Relaxed structures: amorphous Si41B24Al18La17 oxynitride with 42% N

A learned potential made each cell by melting and quenching, and DFT then relaxed it at 0 K.

A cell of the glass, with its volume free (Al8B10La7N25O34Si17), relaxed in r2SCAN+rVV10:
101
Lattice="10.9481 0 0 0 10.9481 0 0 0 10.9481" pbc="T T T"
N 10.789 4.259 0.164
Al 6.719 5.988 0.34
O 8.342 3.888 0.412
N 6.867 7.977 0.359
O 5.446 4.556 0.465
N 9.767 1.234 0.556
Al 8.628 8.63 0.591
La 2.983 9.39 0.953
Si 3.181 1.715 1.196
N 4.889 1.928 1.169
N 2.816 3.386 1.414
O 4.432 7.466 1.368
N 5.427 10.032 1.354
O 7.388 1.351 1.604
Si 4.567 3.625 1.571
Si 5.767 8.381 1.646
B 8.331 4.4 1.767
Si 8.926 1.613 1.947
N 7.857 5.722 1.871
Al 5.88 0.68 2.163
N 9.17 8.563 2.315
O 2.841 0.553 2.43
B 1.439 0.45 2.648
O 0.751 1.592 2.579
N 8.882 3.313 2.617
La 0.747 3.787 2.728
N 0.905 10.042 2.802
Al 8.046 7.201 3.03
N 5.048 4.133 3.058
O 2.568 8.25 3.096
O 9.476 0.433 3.2
N 6.261 7.972 3.22
Si 10.141 9.612 3.178
La 4.089 6.358 3.52
B 1.818 9.173 3.698
O 6.138 0.509 3.887
B 8.73 3.338 4.1
O 2.041 5.056 4.217
B 5.895 8.633 4.415
Si 5.859 3.947 4.48
O 8.446 6.669 4.638
N 9.908 2.743 4.734
Si 9.786 1.079 4.791
N 7.583 3.847 4.81
N 10.33 9.225 4.795
O 5.695 5.502 5.072
N 1.88 9.429 5.148
Si 6.86 0.052 5.242
N 4.669 8.322 5.324
N 6.869 9.27 5.323
B 0.48 9.987 5.3
O 8.354 0.709 5.454
N 0.206 0.423 5.637
N 5.045 2.969 5.635
Al 7.375 5.663 5.606
Si 1.848 5.389 5.804
O 2.442 6.926 5.946
O 2.482 1.896 6.013
Si 3.061 8.458 5.99
O 0.321 5.304 6.27
La 10.061 7.293 6.255
Si 3.567 3.011 6.502
Si 5.987 8.39 6.519
N 6.081 0.598 6.685
O 2.841 4.434 6.681
Si 1.194 1.251 6.757
O 6.557 6.928 6.891
Si 5.738 2.217 7.001
La 9.219 3.313 7.048
O 8.459 5.455 7.053
O 0.414 2.359 7.617
N 3.182 8.943 7.677
O 4.312 2.446 7.89
O 6.936 2.858 7.87
O 8.202 10.355 7.878
O 1.641 0.187 7.973
N 5.72 9.178 7.975
Si 6.649 10.652 8.021
N 0.236 8.691 8.061
Al 7.637 6.482 8.269
O 8.726 7.817 8.252
Si 1.703 9.544 8.328
B 4.376 9.147 8.527
Al 9.426 9.405 8.7
O 9.359 3.198 9.407
O 6.261 0.333 9.487
O 10.096 10.902 9.532
O 7.1 5.61 9.629
Si 0.405 7.947 9.669
O 4.385 9.364 9.873
La 0.626 1.855 9.957
N 0.918 6.424 10.016
O 1.635 9.105 9.962
La 6.567 2.748 10.197
O 9.975 8.388 10.407
B 0.39 5.354 10.548
B 9.496 3.81 10.594
Al 6.102 9.824 10.576
B 9.32 0.194 10.66
O 8.231 10.228 10.842
O 2.489 0.874 10.931

A cell of the glass, with its volume free (Al7B10La7N24O34Si17), relaxed in r2SCAN+rVV10:
99
Lattice="10.8856 0 0 0 10.8856 0 0 0 10.8856" pbc="T T T"
N 6.5 6.632 0.04
B 1.084 3.101 0.233
Si 4.824 6.72 0.396
O 2.571 9.758 0.38
N 7.13 1.018 0.594
O 0.964 6.017 0.568
Si 7.894 5.933 0.704
Al 10.395 6.946 0.759
N 0.055 8.707 0.757
N 7.994 4.233 0.858
O 8.977 10.449 1.018
O 4.242 3.821 1.055
B 8.429 0.861 1.167
O 5.049 9.778 1.248
La 4.863 1.671 1.317
N 1.057 2.815 1.637
Si 10.279 9.794 1.821
N 9.144 1.852 1.883
N 8.929 6.657 1.958
O 4.48 7.106 1.958
O 0.317 0.163 2.214
La 2.302 4.984 2.201
Si 8.11 3.225 2.251
Si 10.841 1.785 2.417
O 7.023 8.384 2.438
Al 5.272 8.586 2.586
N 6.662 2.631 2.966
O 9.583 9.109 3.145
Si 9.531 5.7 3.324
O 3.847 1.172 3.375
N 0.331 5.804 3.372
Si 8.305 8 3.441
N 9.018 4.044 3.484
O 4.69 9.441 3.934
B 6.469 1.761 3.958
N 10.795 1.891 4.159
Si 4.592 0.11 4.392
O 2.227 4.31 4.442
N 8.774 6.683 4.471
Si 9.793 3.139 4.726
O 7.731 8.994 4.734
N 6.153 0.775 4.809
Si 0.895 5.229 4.832
La 9.482 10.751 5.239
O 1.012 9.704 5.298
La 2.175 2.191 5.373
O 10.704 4.2 5.587
N 3.66 0.156 5.804
O 8.834 2.391 5.884
N 1.329 6.324 6.015
B 7.312 8.55 5.98
Al 8.265 6.227 6.159
O 6.806 7.274 6.15
Al 0.846 8.087 6.211
Si 2.338 10.116 6.268
O 7.661 4.62 6.445
O 10.05 8.238 6.725
N 2.441 8.628 7.004
Si 8.104 3.232 7.14
N 7.619 9.424 7.065
O 2.534 3.958 7.164
Si 2.225 5.586 7.222
O 1.731 0.388 7.26
B 3.61 7.975 7.373
O 6.687 2.423 7.488
O 3.555 6.51 7.537
La 5.686 10.83 7.475
O 4.838 8.489 7.598
N 9.932 10.716 7.611
Si 9.176 9.232 7.739
O 8.509 6.428 7.964
Si 0.42 0.523 8.25
N 0.423 2.224 8.165
La 5.896 6.367 8.255
B 6.014 2.984 8.608
N 8.965 3.336 8.612
O 5.468 4.185 8.587
O 1.364 5.434 8.644
Al 1.597 3.56 8.724
B 10.29 2.852 8.971
B 8.966 6.951 9.113
O 7.361 0.219 9.213
O 9.064 8.377 9.209
O 1.591 7.991 9.608
O 5.963 2.155 9.719
O 0.751 10.617 9.666
O 4.689 10.628 9.753
B 6.911 1.156 10.081
Al 1.96 6.356 10.052
N 10.75 3.313 10.286
Al 9.15 4.194 10.277
N 9.185 6.159 10.311
O 4.508 8.071 10.327
N 2.37 3.454 10.379
Si 1.194 9.279 10.491
N 3.638 5.677 10.565
B 3.522 4.233 10.838
La 7.172 9.347 10.82
Si 4.091 9.584 10.791

A cell of the glass, with its volume free (Al8B10La7N25O34Si17), relaxed in r2SCAN+rVV10:
101
Lattice="11.0525 0 0 0 11.0525 0 0 0 11.0525" pbc="T T T"
B 6.521 0.778 0.122
N 9.484 0.368 0.152
O 1.442 7.827 0.163
B 10.655 5.127 0.72
La 10.884 9.611 0.676
N 1.09 5.411 0.874
Si 8.265 6.817 0.911
Al 2.25 3.994 1.149
La 3.762 9.341 1.143
N 7.207 0.231 1.271
N 9.76 6.078 1.301
B 8.746 0.293 1.359
O 3.875 4.666 1.398
N 6.725 6.279 1.386
Al 1.558 7.029 1.824
O 8.721 8.132 1.888
O 1.531 10.245 2.009
B 6.629 10.388 2.133
N 3.192 7.452 2.404
O 9.335 0.052 2.547
Si 9.847 7.101 2.749
N 5.977 9.519 2.835
N 2.377 3.38 2.897
Si 3.905 4.218 2.943
N 0.28 7.849 2.89
O 5.142 3.236 3.303
B 1.906 2.27 3.454
Si 1.818 10.634 3.576
O 3.475 10.608 3.591
La 6.631 7.013 3.667
O 9.746 3.631 3.809
N 1.335 1.179 3.899
N 9.002 6.438 4.012
Si 3.318 7.024 4.006
O 7.277 4.505 4.075
N 3.946 5.407 4.173
B 0.987 8.21 4.167
Al 4.826 9.781 4.231
La 9.986 1.449 4.395
Si 8.894 4.822 4.434
Si 6.161 3.427 4.556
N 1.098 9.545 4.687
N 1.771 7.105 4.763
N 4.481 8.033 4.79
O 6.503 1.975 5.092
Si 3.871 4.748 5.801
N 5.733 10.017 5.839
O 5.436 4.178 5.878
B 7.098 10.017 5.892
O 8.846 4.667 6.096
N 8.354 9.779 6.142
N 3.012 3.363 6.219
O 0.229 2.659 6.265
Si 5.215 8.283 6.293
O 8.814 1.549 6.423
Si 1.767 6.625 6.395
O 0.935 5.198 6.548
O 6.529 7.404 6.536
Al 1.179 9.711 6.623
O 3.351 6.071 6.655
Si 1.435 3.645 6.75
La 5.101 1.838 6.94
O 2.822 10.324 7.102
Al 9.243 11.012 7.137
N 0.004 10.986 7.21
B 9.192 5.379 7.259
O 9.587 6.71 7.323
N 1.051 7.887 7.294
Al 8.565 2.914 7.502
O 4.34 8.53 7.637
B 3.884 9.83 7.735
Al 0.119 1.645 7.786
O 6.848 2.905 8.015
Si 10.881 7.278 8.33
La 7.905 8.366 8.314
N 9.071 4.55 8.389
N 1.211 3.163 8.468
O 4.741 10.681 8.506
O 8.374 10.801 8.717
N 9.7 2.11 8.909
O 3.543 1.716 9.034
O 3.776 4.157 9.167
O 10.09 8.421 9.185
Al 10.648 4.089 9.295
N 0.366 5.958 9.289
Si 2.623 3.029 9.425
B 4.131 5.39 9.715
Si 3.993 0.341 9.79
Si 8.835 0.94 9.778
La 7.263 4.093 9.943
N 5.499 5.698 9.892
O 3.09 6.217 10.101
O 7.279 1.548 10.313
Si 1.511 6.357 10.428
O 7.798 7.055 10.384
O 2.83 10.541 10.416
O 2.18 2.848 10.945
O 5.442 8.352 10.894
O 5.169 0.573 10.954
O 10.211 4.092 11.017
Si 6.036 6.878 10.962

A cell of the glass, with its volume free (Al7B10La7N24O34Si17), relaxed in r2SCAN+rVV10:
99
Lattice="10.8715 0 0 0 10.8715 0 0 0 10.8715" pbc="T T T"
O 0.24 4.086 0.144
Al 0.336 7.995 0.099
B 4.637 5.406 0.248
Si 3.53 7.798 0.17
N 10.854 9.767 0.181
O 8.995 1.509 0.363
N 5.963 4.932 0.52
O 3.537 4.799 0.814
La 2.249 2.541 1.078
B 5.85 0.509 1.182
N 2.48 10.552 1.264
O 6.295 1.812 1.467
B 9.781 1.767 1.478
Si 0.676 10.513 1.529
O 10.611 7.331 1.63
N 0.183 1.229 1.791
N 3.968 8.132 1.772
La 10.341 5.038 2
O 9.153 2.837 2.192
Si 3.755 9.778 2.233
N 5.091 10.767 2.23
O 1.31 3.856 2.807
La 5.487 4.614 2.842
O 0.504 9.487 2.872
O 4.065 2.493 3.024
Si 0.344 7.872 3.047
O 1.81 7.189 3.281
Si 3.381 7.604 3.298
B 9.018 3.268 3.521
Al 5.299 1.15 3.564
N 7.819 3.962 3.846
O 3.353 9.274 3.801
B 0.869 3.277 3.984
O 4.323 6.527 3.966
O 10.287 7.014 4.063
O 6.88 1.158 4.272
N 10.301 3.34 4.28
Si 3.508 2.724 4.615
N 1.842 2.78 4.941
O 4.261 4.096 4.96
O 6.903 6.184 4.968
N 4.218 1.258 5.203
Si 7.608 4.721 5.357
O 9.592 10.012 5.412
B 6.978 7.409 5.646
O 8.316 7.975 5.562
B 10.041 0.477 5.748
Si 7.505 0.977 5.744
Al 9.793 6.641 5.707
N 0.545 0.585 5.847
B 8.435 9.401 5.751
N 9.064 1.611 5.969
Si 9.848 3.349 5.965
La 2.418 10.028 6.028
N 9.1 4.933 6.128
O 2.607 7.743 6.123
N 7.355 10.178 6.23
N 5.9 7.924 6.34
Si 1.181 2.039 6.42
O 6.547 4.094 6.383
La 4.529 5.882 6.445
Si 4.845 1.224 6.796
B 1.722 6.906 6.751
N 0.276 7.171 6.819
O 6.487 1.629 6.863
N 0.17 3.184 7.126
Si 6.064 9.415 7.101
O 2.306 5.832 7.395
N 4.698 10.48 7.386
O 2.292 1.401 7.467
Al 6.166 3.255 7.925
N 4.504 2.433 7.951
O 8.759 7.664 8.068
Si 10.437 7.845 8.179
O 0.131 9.368 8.393
O 5.756 4.923 8.636
O 6.299 9.251 8.742
Si 3.122 1.974 8.796
O 0.222 1.029 9.326
La 9.923 2.904 9.291
Al 4.973 10.451 9.348
O 8.825 10.497 9.291
N 7.253 3.022 9.507
O 2.35 3.116 9.609
La 1.815 5.423 9.646
Si 8.692 7.015 9.627
Si 10.43 10.463 9.556
N 10.415 6.965 9.684
O 8.17 5.494 9.802
N 3.452 0.709 9.906
Si 6.741 4.645 9.927
Al 7.507 9.632 9.999
O 4.436 6.609 10.364
O 3.863 9.347 10.363
O 7.961 8.057 10.608
N 6.317 0.061 10.706
N 1.984 7.446 10.726
Al 7.274 1.742 10.822
B 3.088 10.553 10.782

A cell of the glass, with its volume free (Al8B10La7N25O34Si17), relaxed in r2SCAN+rVV10:
101
Lattice="10.6555 0 0 0 10.6555 0 0 0 10.6555" pbc="T T T"
O 10.29 6.765 0.024
La 2.424 4.158 0.279
N 6.714 5.831 0.414
Si 1.43 1.047 0.524
Al 9.215 10.622 0.508
La 4.735 1.262 0.633
O 8.6 1.66 0.746
O 0.225 0.069 1.072
Si 3.659 7.474 1.217
O 0.071 4.129 1.269
B 6.582 6.965 1.347
O 5.287 7.615 1.254
N 2.522 1.82 1.504
Al 5.965 4.331 1.484
O 7.963 9.944 1.466
La 0.419 7.986 1.651
N 2.995 6.047 1.753
O 4.505 3.384 1.903
O 7.559 3.568 2.079
Si 7.828 1.935 2.167
O 2.972 8.645 2.205
N 7.628 7.345 2.25
O 6.384 1.14 2.462
Si 7.86 8.938 2.693
Si 0.409 4.479 2.837
Al 3.115 2.754 2.94
B 2.619 5.615 3.035
N 2.076 4.258 3.138
O 5.917 5.316 3.096
N 10.596 6.117 3.157
O 9.461 9.061 3.298
O 8.555 1.436 3.492
B 6.444 0.419 3.744
O 10.14 3.565 3.828
La 8.298 5.563 3.816
N 6.697 9.628 3.774
Al 2.872 8.428 3.95
O 5.186 7.421 3.969
B 5.297 6.035 4.051
O 0.308 0.562 4.316
O 3.319 1.713 4.314
N 2.589 6.502 4.269
O 1.048 8.603 4.342
Al 9.887 1.952 4.45
Si 10.425 9.718 4.471
Al 0.731 6.73 4.695
Si 5.571 8.803 4.791
N 5.933 1.006 4.915
N 3.946 9.614 4.932
Si 4.279 0.77 5.18
O 4.841 5.408 5.194
N 8.481 7.2 5.615
Si 3.357 5.861 5.74
N 9.536 9.581 5.893
O 9.351 2.176 6.109
B 8.651 8.49 6.245
N 0.211 6.087 6.277
N 5.652 8.464 6.443
O 2.691 4.624 6.535
O 3.205 7.171 6.67
O 4.179 1.069 6.78
N 8.362 4.643 6.793
Si 9.263 6.187 6.777
Al 3.871 8.776 6.755
B 9.976 10.36 7.06
La 6.703 1.316 7.163
Si 9.404 3.289 7.292
Al 1.262 5.157 7.415
B 7.054 4.764 7.496
N 8.01 8.593 7.523
N 0.664 10.362 7.454
O 0.313 3.663 7.649
Si 6.585 7.677 7.61
O 8.946 0.276 7.843
La 2.123 1.591 7.881
O 6.209 3.645 7.867
N 6.602 6.002 7.995
B 1.41 9.308 8.016
N 2.907 9.55 8.083
O 9.333 6.539 8.412
O 8.667 2.812 8.639
N 0.945 8.112 8.72
Si 8.195 9.746 8.733
O 1.738 5.806 9.038
N 5.876 7.958 9.178
N 6.698 10.401 9.196
O 4.042 2.522 9.262
Si 5.189 3.697 9.26
B 1.892 7.14 9.338
Si 10.028 7.703 9.363
N 4.499 5.167 9.615
Si 5.803 6.249 9.602
B 5.825 9.337 9.578
Si 3.165 9.35 9.729
N 9.282 9.178 9.886
O 1.033 2.079 9.967
N 2.811 7.779 10.335
O 4.668 9.722 10.286
O 2.414 10.623 10.375
O 6.189 3.214 10.51
La 8.85 4.117 10.528

A cell of the glass, with its volume free (Al7B10La7N24O34Si17), relaxed in r2SCAN+rVV10:
99
Lattice="10.7145 0 0 0 10.7145 0 0 0 10.7145" pbc="T T T"
B 9.103 4.875 0.051
N 10.305 5.657 0.088
O 2.683 5.521 0.261
N 7.879 5.699 0.269
O 1.95 10.272 0.605
N 4.197 3.449 0.688
O 4.531 7.92 0.725
O 8.026 8.158 0.772
La 10.079 9.551 0.916
O 10.572 1.437 0.993
B 7.571 5.686 1.803
Al 2.244 6.214 1.842
La 5.997 9.488 1.843
Al 10.366 6.046 1.919
N 8.192 10.639 1.931
Si 4.397 2.466 2.016
O 5.447 1.207 2.103
B 8.028 1.219 2.114
N 6.204 5.609 2.081
N 0.738 7.559 2.116
Al 2.399 0.125 2.188
O 1.02 5.03 2.543
N 2.817 1.88 2.598
O 8.138 2.368 2.68
N 8.716 5.819 2.675
O 3.604 5.844 2.828
O 3.605 9.825 2.904
O 0.939 10.092 2.974
Si 5.028 5.189 3.189
O 4.964 3.515 3.261
Si 0.916 8.491 3.53
La 10.412 1.428 3.553
B 8.362 6.1 4.059
Al 1.26 4.585 4.207
N 5.401 8.688 4.247
Si 2.918 2.19 4.258
O 7.587 7.219 4.31
Si 3.677 9.027 4.32
N 2.32 7.986 4.397
La 6.549 1.834 4.622
O 10.394 8.631 4.618
N 10.591 3.466 4.744
O 5.389 5.809 4.687
O 2.636 3.693 4.788
B 9.58 4.284 4.946
Si 6.1 7.261 4.928
O 8.785 0.738 5.007
O 4.247 1.565 4.961
O 1.822 1.222 5.067
N 8.729 5.284 5.185
O 1.16 5.783 5.459
Si 1.987 7.144 5.884
N 3.706 9.689 5.907
Si 5.393 9.401 6.025
Al 3.204 0.67 6.141
O 6.273 3.44 6.207
B 9.111 0.664 6.32
Si 10.289 8.879 6.268
N 6.245 0.049 6.372
N 5.799 7.785 6.55
N 10.307 10.61 6.741
N 0.852 7.95 6.924
N 8.84 8.342 6.948
B 5.99 4.396 6.963
N 3.15 6.675 7.056
N 8.331 1.449 7.324
La 1.585 3.666 7.326
O 3.165 1.789 7.446
La 9.342 6.003 7.516
Si 4.8 6.76 7.488
O 9.588 3.6 7.652
Si 6.848 0.655 7.821
N 5.737 5.359 7.826
B 9.309 2.329 8.006
Al 1.754 7.096 8.339
Si 10.661 0.093 8.414
Si 8.39 8.906 8.441
N 0.837 5.553 8.631
O 5.845 1.634 8.661
Al 4.192 2.183 8.822
O 7.239 10.013 8.757
O 1.491 10.488 8.757
N 10.244 1.659 8.965
O 3.489 3.873 9.004
O 4.805 7.386 9.026
O 8.148 7.451 9.25
O 9.76 9.616 9.215
O 3.982 9.846 9.645
O 2.305 7.911 9.76
B 0.596 5.032 9.934
Si 2.613 10.712 9.916
O 3.138 1.487 10.049
Si 3.852 8.262 10.023
N 1.095 3.616 10.281
Si 10.497 2.504 10.491
Si 2.792 3.894 10.55
La 5.357 5.431 10.549
O 9.13 3.498 10.598
B 8.057 7.13 10.62
